Relaxed point defects in Zr6Pd16Ga7 (Fm-3m)

Each is one defect in a periodic cell, named by the atoms that it adds and removes. Nearby atoms may have rearranged, and its site needn't be the most stable one. Unless it was free, the lattice is the bulk crystal's, which may come from another functional.

One interstitial C atom (CGa14Pd32Zr12), relaxed in r2SCAN with the lattice free:
59
Lattice="-6.1648 0 6.1648 6.1648 0 6.1648 0 12.3298 0" pbc="T T T"
Zr 0.002 0.001 2.369
Ga 0.002 3.065 3.072
Ga 0.002 9.267 3.072
Zr 0.002 6.166 3.621
Pd -1.986 4.174 4.169
Pd 1.991 4.174 4.169
Pd -1.986 8.158 4.169
Pd 1.991 8.158 4.169
Pd -1.445 1.451 4.711
Pd 1.45 1.451 4.711
Pd -1.445 10.881 4.711
Pd 1.45 10.881 4.711
Zr -3.786 0.001 6.158
Ga 0.002 0.001 6.158
Zr 3.791 0.001 6.158
Ga -3.083 3.065 6.158
Ga 3.088 3.065 6.158
Zr 0.002 3.632 6.158
Zr -2.534 6.166 6.158
Zr 2.539 6.166 6.158
Zr 0.002 8.7 6.158
Ga -3.083 9.267 6.158
Ga 3.088 9.267 6.158
Pd -1.445 1.451 7.605
Pd 1.45 1.451 7.605
Pd -4.711 4.717 7.609
Pd 4.716 4.717 7.609
Pd -4.711 7.614 7.609
Pd 4.716 7.614 7.609
Pd -1.445 10.881 7.605
Pd 1.45 10.881 7.605
Pd -1.986 4.174 8.147
Pd 1.991 4.174 8.147
Pd -1.986 8.158 8.147
Pd 1.991 8.158 8.147
Pd -4.14 2.02 8.18
Pd 4.145 2.02 8.18
Pd -4.14 10.311 8.18
Pd 4.145 10.311 8.18
Zr 0.002 6.166 8.695
Ga -3.08 0.001 9.24
Ga 3.085 0.001 9.24
Ga 0.002 3.065 9.244
Ga -3.08 6.166 9.24
Ga 3.085 6.166 9.24
Ga 0.002 9.267 9.244
Zr 0.002 0.001 9.947
Pd -2.02 2.02 10.301
Pd 2.025 2.02 10.301
Pd -2.02 10.311 10.301
Pd 2.025 10.311 10.301
Pd -1.449 4.717 10.872
Pd 1.453 4.717 10.872
Pd -1.449 7.614 10.872
Pd 1.453 7.614 10.872
C 0.002 0.001 12.323
Zr 0.002 2.378 12.323
Ga 0.002 6.166 12.323
Zr 0.002 9.954 12.323
